Relaxed crystal structures

LiFe2F6 (P321), relaxed in r2SCAN:
{"group": "P321", "cell": {"a": 8.673, "c": 4.603}, "sites": [["Li", "3e", 0.3623, 0, 0], ["Fe", "3f", 0.6847, 0, 0.5], ["Fe", "1a", 0, 0, 0], ["Fe", "2d", "1/3", "2/3", 0.4988], ["F", "6g", 0.1113, 0.8919, 0.7623], ["F", "6g", 0.4284, 0.5404, 0.7383], ["F", "6g", 0.2282, 0.7848, 0.2676]]}

Mn2VF6 (P42/mnm), relaxed in r2SCAN:
{"group": "P4_2/mnm", "cell": {"a": 4.842, "c": 9.873}, "sites": [["V", "2a", 0, 0, 0], ["Mn", "4e", 0, 0, 0.334], ["F", "4f", 0.3032, 0.3032, 0], ["F", "8j", 0.3071, 0.3071, 0.3354]]}

LiV2F6 (P42/mnm), relaxed in r2SCANh:
{"group": "P4_2/mnm", "cell": {"a": 4.655, "c": 9.23}, "sites": [["Li", "2a", 0, 0, 0], ["V", "4e", 0, 0, 0.3327], ["F", "4f", 0.3049, 0.3049, 0], ["F", "8j", 0.3009, 0.3009, 0.3313]]}

ZnMn2F6 (C2/m), relaxed in r2SCAN:
{"group": "C2/m", "cell": {"a": 9.394, "b": 6.827, "c": 7.532, "beta": 110.79}, "sites": [["Mn", "2a", 0, 0, 0], ["Mn", "2c", 0, 0, 0.5], ["Mn", "4i", 0.6655, 0, 0.1711], ["Zn", "4i", 0.3361, 0, 0.3349], ["F", "4i", 0.8983, 0, 0.2035], ["F", "4i", 0.2338, 0, 0.5286], ["F", "4i", 0.5682, 0, 0.8672], ["F", "8j", 0.1735, 0.1928, 0.1733], ["F", "4h", 0, 0.3101, 0.5]]}

ZnMn2F6 (C2/m), relaxed in HSE06:
{"group": "C2/m", "cell": {"a": 9.439, "b": 6.875, "c": 7.575, "beta": 110.95}, "sites": [["Mn", "2a", 0, 0, 0], ["Mn", "2c", 0, 0, 0.5], ["Mn", "4i", 0.6661, 0, 0.1711], ["Zn", "4i", 0.3357, 0, 0.3345], ["F", "4i", 0.8987, 0, 0.2037], ["F", "4i", 0.2336, 0, 0.5288], ["F", "4i", 0.5678, 0, 0.8672], ["F", "8j", 0.1729, 0.1929, 0.1726], ["F", "4h", 0, 0.3104, 0.5]]}

ZnMn2F6 (P42/mnm), relaxed in r2SCAN:
{"group": "P4_2/mnm", "cell": {"a": 4.816, "c": 9.733}, "sites": [["Zn", "2a", 0, 0, 0], ["Mn", "4e", 0, 0, 0.3336], ["F", "4f", 0.2974, 0.2974, 0], ["F", "8j", 0.3073, 0.3073, 0.3388]]}

ZnMn2F6 (Pbcn), relaxed in r2SCAN:
{"group": "Pbcn", "cell": {"a": 14.589, "b": 5.74, "c": 5.281}, "sites": [["Zn", "4c", 0, 0.1593, 0.25], ["Mn", "8d", 0.1639, 0.3255, 0.7352], ["F", "8d", 0.0874, 0.3856, 0.4002], ["F", "8d", 0.0742, 0.1046, 0.9256], ["F", "8d", 0.2572, 0.1018, 0.562]]}
